Relaxed point defects in TlRb3Nb4N8 (P212121)

Each is one defect in a periodic cell, named by the atoms that it adds and removes. Nearby atoms may have rearranged, and its site needn't be the most stable one. Unless it was free, the lattice is the bulk crystal's, which may come from another functional.

Zr in place of one Nb atom (N64Nb31Rb24Tl8Zr, charge +1), loosely relaxed in r2SCAN:
128
Lattice="11.8522 0 0 0 12.1526 0 0 0 16.9626" pbc="T T T"
N 3.368 3.485 0.317
N 9.429 3.305 0.421
N 11.32 9.479 0.352
N 5.393 9.617 0.383
N 0.454 1.918 0.612
Rb 10.386 6.065 0.938
Tl 10.111 11.827 0.938
Rb 4.476 6.146 0.977
Nb 1.3 9.154 0.984
Nb 7.612 3.115 1.088
Nb 7.178 9.177 1.065
Tl 4.398 11.99 1.139
Nb 1.82 3.117 1.42
N 1.974 10.842 1.615
N 7.916 10.799 1.839
N 7.04 4.788 1.9
N 0.953 4.752 2.04
Zr 1.033 0.3 2.401
N 7.686 1.795 2.513
N 1.263 7.889 2.469
N 7.035 7.881 2.509
N 2.314 1.976 2.92
Rb 4.896 3.216 3.15
Nb 7.421 0.002 3.188
Rb 10.507 3.126 3.211
Nb 7.432 6.114 3.247
Rb 4.186 9.102 3.236
Rb 10.116 9.079 3.212
Nb 1.489 6.134 3.284
N 5.539 11.936 3.616
N 11.31 12.002 3.554
N 9.308 5.98 3.737
N 2.612 0.916 3.78
N 3.362 5.869 3.754
N 6.337 5.758 4.846
N 8.458 11.959 4.824
Nb 4.208 0.321 4.923
N 0.403 5.994 4.923
Nb 10.354 0.042 5.236
Rb 1.206 9.216 5.217
Rb 7.682 2.964 5.306
Nb 4.463 6.078 5.338
Rb 1.64 3.183 5.397
Nb 10.353 6.144 5.369
Rb 7.145 9.086 5.444
N 4.809 1.862 5.912
N 10.712 1.819 6.015
N 4.261 7.877 6.003
N 10.001 7.888 6.102
N 4.006 10.962 6.11
N 10.939 10.828 6.491
N 3.869 4.797 6.712
N 9.783 4.755 6.658
Tl 7.451 5.91 7.328
Nb 4.106 9.347 7.262
Rb 7.113 0.004 7.416
Nb 4.63 3.144 7.388
Nb 10.561 3.135 7.43
Tl 1.492 6.045 7.393
Nb 10.198 9.291 7.448
Rb 1.497 12.14 7.514
N 2.37 9.281 8.043
N 6.425 3.533 8.05
N 8.446 9.678 8.15
N 0.473 3.603 8.165
N 5.482 9.09 8.649
N 3.455 2.482 8.804
N 9.384 2.505 8.868
N 11.287 8.655 8.928
Rb 4.502 6.219 9.412
Nb 1.691 2.933 9.545
Nb 7.588 2.941 9.516
Rb 10.331 6.009 9.522
Nb 7.221 9.083 9.521
Tl 10.305 0.138 9.575
Nb 1.237 8.889 9.559
Tl 4.443 0.159 9.66
N 0.888 1.297 10.235
N 6.805 1.334 10.278
N 1.886 7.317 10.505
N 7.781 7.435 10.476
N 7.726 4.286 10.9
N 1.276 10.351 10.857
N 7.185 10.415 10.945
N 1.923 4.173 11.023
Rb 4.199 9.13 11.525
Nb 7.409 0.045 11.64
Rb 10.113 9.084 11.622
Nb 1.474 12.128 11.569
Rb 10.62 3.035 11.693
Rb 4.761 3.114 11.713
Nb 1.534 5.924 11.793
Nb 7.449 6.009 11.757
N 3.355 0.265 12.056
N 9.266 0.354 12.193
N 11.52 5.968 12.339
N 5.58 6.183 12.251
N 0.378 0.137 13.165
N 6.307 0.235 13.22
N 8.599 6.008 13.389
N 2.611 6.241 13.401
Rb 1.223 9.024 13.654
Rb 7.159 9.106 13.669
Nb 4.441 12.133 13.676
Nb 10.39 12.11 13.747
Rb 1.761 2.974 13.829
Nb 4.502 6.025 13.855
Rb 7.774 2.996 14.004
Nb 10.477 5.829 13.961
N 4.172 10.333 14.406
N 10.066 10.307 14.431
N 4.788 4.256 14.573
N 3.95 1.283 15.011
N 11.012 4.176 14.966
N 10.933 7.331 15.108
N 10.078 1.235 15.192
N 5.077 7.386 15.155
Tl 7.403 6.196 15.837
Nb 4.27 9.02 15.849
Nb 10.158 8.961 15.848
Rb 1.566 11.913 15.773
Nb 4.624 2.871 15.928
Tl 1.531 6.121 15.863
Rb 7.315 12.044 15.94
Nb 10.801 2.681 16.244
N 2.465 8.598 16.462
N 8.356 8.61 16.553
N 6.392 2.543 16.661

Zr in place of one Nb atom (N64Nb31Rb24Tl8Zr, charge +3), loosely relaxed in r2SCAN:
128
Lattice="11.8522 0 0 0 12.1526 0 0 0 16.9626" pbc="T T T"
N 11.336 9.529 0.341
N 9.439 3.321 0.409
N 3.413 3.477 0.409
N 5.395 9.622 0.369
N 0.494 1.935 0.525
Rb 10.413 6.056 0.948
Tl 10.041 11.812 0.949
Rb 4.492 6.164 0.999
Nb 1.298 9.141 0.968
Tl 4.428 11.912 0.997
Nb 7.628 3.139 1.062
Nb 7.194 9.196 1.052
Nb 1.821 3.108 1.377
N 2.006 10.812 1.638
N 7.915 10.855 1.805
N 7.07 4.808 1.886
N 0.957 4.612 2.16
Zr 0.96 0.253 2.273
N 1.231 7.829 2.419
N 7.67 1.814 2.499
N 7.061 7.911 2.498
N 2.38 1.862 2.937
Nb 7.402 0.038 3.169
Rb 10.44 3.117 3.209
Rb 4.946 3.259 3.164
Nb 7.452 6.136 3.239
Rb 4.197 9.09 3.22
Rb 10.112 9.07 3.23
Nb 1.494 6.132 3.313
N 5.484 11.957 3.616
N 11.376 11.999 3.576
N 2.546 0.852 3.692
N 9.32 5.994 3.744
N 3.356 5.916 3.776
N 6.339 5.778 4.82
N 8.458 11.993 4.774
N 0.428 6.02 4.938
Nb 4.26 0.303 4.998
Nb 10.362 0.057 5.242
Rb 1.201 9.241 5.213
Rb 7.69 2.998 5.334
Rb 1.64 3.247 5.435
Nb 4.484 6.104 5.354
Nb 10.362 6.15 5.378
Rb 7.146 9.103 5.419
N 4.809 1.886 5.893
N 10.753 1.819 6.013
N 4.301 7.903 6.011
N 10.013 7.888 6.103
N 4.112 11.008 6.21
N 10.895 10.847 6.494
N 3.89 4.818 6.726
N 9.795 4.761 6.664
Nb 4.124 9.329 7.316
Nb 10.563 3.139 7.437
Nb 4.642 3.172 7.408
Tl 7.46 5.955 7.353
Tl 1.5 6.095 7.44
Rb 7.172 0.015 7.459
Nb 10.173 9.289 7.453
Rb 1.472 12.132 7.574
N 2.359 9.285 8.007
N 6.421 3.562 8.082
N 8.409 9.632 8.139
N 0.465 3.62 8.169
N 5.436 9.021 8.723
N 3.453 2.499 8.795
N 9.374 2.489 8.853
N 11.281 8.671 8.922
Nb 7.593 2.935 9.535
Nb 1.686 2.955 9.549
Rb 10.347 6.001 9.529
Rb 4.495 6.176 9.457
Nb 1.233 8.907 9.546
Nb 7.206 9.047 9.54
Tl 10.306 0.13 9.597
Tl 4.424 0.15 9.67
N 0.888 1.325 10.241
N 6.796 1.317 10.257
N 1.87 7.339 10.507
N 7.775 7.404 10.48
N 1.276 10.374 10.826
N 7.747 4.252 10.946
N 7.183 10.392 10.941
N 1.924 4.206 11.017
Nb 7.386 0.031 11.626
Rb 10.118 9.04 11.624
Rb 4.201 9.099 11.554
Nb 1.461 12.143 11.563
Rb 10.635 3.033 11.724
Rb 4.751 3.09 11.716
Nb 1.525 5.946 11.795
Nb 7.453 5.988 11.77
N 3.326 0.298 12.092
N 9.23 0.356 12.2
N 11.507 5.996 12.332
N 5.577 6.15 12.271
N 0.338 0.141 13.139
N 6.267 0.24 13.193
N 8.598 6.044 13.398
N 2.609 6.284 13.405
Rb 1.221 9.047 13.616
Rb 7.175 9.074 13.662
Nb 4.422 12.118 13.687
Nb 10.361 12.102 13.735
Rb 1.775 2.962 13.82
Nb 4.489 6.013 13.858
Rb 7.762 2.994 13.96
Nb 10.474 5.84 13.953
N 4.167 10.303 14.391
N 10.061 10.292 14.424
N 4.713 4.224 14.588
N 10.982 4.15 14.913
N 3.958 1.243 15.075
N 10.958 7.329 15.118
N 10.046 1.226 15.189
N 5.083 7.362 15.164
Rb 1.514 11.869 15.715
Tl 1.545 6.157 15.821
Tl 7.413 6.189 15.843
Nb 4.274 9 15.83
Nb 10.174 8.96 15.841
Nb 4.63 2.853 15.936
Rb 7.32 12.055 15.871
Nb 10.785 2.683 16.199
N 2.458 8.595 16.45
N 6.406 2.562 16.637
N 8.374 8.615 16.562

Zr in place of one Nb atom (N64Nb31Rb24Tl8Zr, charge +2, atomic moments summing to 0.7 μB), loosely relaxed in r2SCAN:
128
Lattice="11.8522 0 0 0 12.1526 0 0 0 16.9626" pbc="T T T"
N 3.364 3.488 0.343
N 9.422 3.305 0.418
N 11.326 9.485 0.354
N 5.391 9.611 0.376
N 0.463 1.926 0.592
Rb 10.389 6.063 0.934
Tl 10.079 11.821 0.92
Rb 4.482 6.159 0.977
Nb 1.303 9.156 0.978
Nb 7.609 3.119 1.082
Nb 7.182 9.181 1.054
Tl 4.412 11.95 1.061
Nb 1.818 3.13 1.404
N 1.982 10.85 1.604
N 7.904 10.82 1.825
N 7.045 4.79 1.901
N 0.941 4.699 2.079
Zr 0.986 0.295 2.33
N 7.677 1.796 2.512
N 1.271 7.873 2.456
N 7.048 7.888 2.498
N 2.334 1.94 2.942
Nb 7.412 0.011 3.182
Rb 10.467 3.126 3.214
Rb 4.916 3.241 3.171
Nb 7.441 6.122 3.243
Rb 4.194 9.097 3.229
Rb 10.114 9.082 3.214
Nb 1.49 6.137 3.292
N 11.321 12.012 3.544
N 5.505 11.944 3.617
N 2.566 0.884 3.745
N 9.313 5.98 3.74
N 3.355 5.872 3.762
N 6.335 5.767 4.835
N 8.454 11.967 4.803
N 0.413 6.011 4.926
Nb 4.246 0.308 4.96
Nb 10.356 0.048 5.23
Rb 1.203 9.203 5.229
Rb 7.687 2.972 5.319
Nb 4.468 6.086 5.343
Rb 1.63 3.231 5.424
Nb 10.356 6.148 5.373
Rb 7.15 9.076 5.444
N 4.809 1.87 5.904
N 10.718 1.817 6.016
N 4.273 7.886 6.001
N 10.003 7.89 6.101
N 4.061 10.986 6.161
N 10.924 10.835 6.48
N 3.879 4.803 6.72
N 9.792 4.755 6.659
Tl 7.452 5.915 7.342
Nb 4.12 9.336 7.286
Rb 7.154 0.008 7.435
Nb 10.562 3.135 7.435
Nb 4.634 3.153 7.4
Tl 1.493 6.07 7.427
Nb 10.19 9.293 7.447
Rb 1.482 12.124 7.553
N 2.373 9.275 8.033
N 6.423 3.539 8.06
N 8.437 9.66 8.149
N 0.472 3.606 8.166
N 5.472 9.057 8.676
N 3.456 2.484 8.803
N 9.382 2.507 8.87
N 11.289 8.663 8.92
Rb 4.504 6.201 9.436
Nb 1.691 2.939 9.547
Nb 7.589 2.938 9.525
Rb 10.334 6.013 9.528
Nb 7.221 9.066 9.532
Tl 10.306 0.138 9.594
Nb 1.237 8.893 9.557
Tl 4.449 0.15 9.657
N 0.888 1.306 10.237
N 6.806 1.325 10.272
N 1.876 7.321 10.505
N 7.784 7.423 10.481
N 1.278 10.36 10.844
N 7.723 4.274 10.916
N 7.188 10.406 10.946
N 1.93 4.18 11.021
Rb 4.199 9.123 11.534
Nb 7.406 0.038 11.637
Rb 10.113 9.088 11.619
Nb 1.476 12.134 11.566
Rb 10.621 3.037 11.698
Rb 4.76 3.106 11.715
Nb 1.531 5.926 11.794
Nb 7.45 6.001 11.765
N 3.355 0.269 12.06
N 9.263 0.347 12.188
N 11.518 5.96 12.339
N 5.579 6.177 12.26
N 0.373 0.14 13.158
N 6.302 0.236 13.215
N 8.598 6.011 13.397
N 2.607 6.251 13.403
Rb 1.223 9.03 13.637
Rb 7.165 9.099 13.667
Nb 4.439 12.134 13.677
Nb 10.388 12.109 13.741
Rb 1.757 2.972 13.82
Nb 4.496 6.022 13.855
Rb 7.772 2.995 13.995
Nb 10.476 5.831 13.96
N 4.171 10.332 14.403
N 10.073 10.307 14.434
N 4.772 4.248 14.579
N 3.949 1.28 15.023
N 11.006 4.175 14.964
N 10.945 7.334 15.106
N 10.074 1.234 15.188
N 5.074 7.381 15.154
Rb 1.556 11.897 15.743
Tl 1.532 6.141 15.843
Tl 7.403 6.189 15.837
Nb 4.267 9.015 15.838
Nb 10.166 8.96 15.846
Nb 4.623 2.868 15.927
Rb 7.324 12.05 15.912
Nb 10.792 2.683 16.234
N 2.458 8.605 16.453
N 8.363 8.613 16.551
N 6.385 2.545 16.658
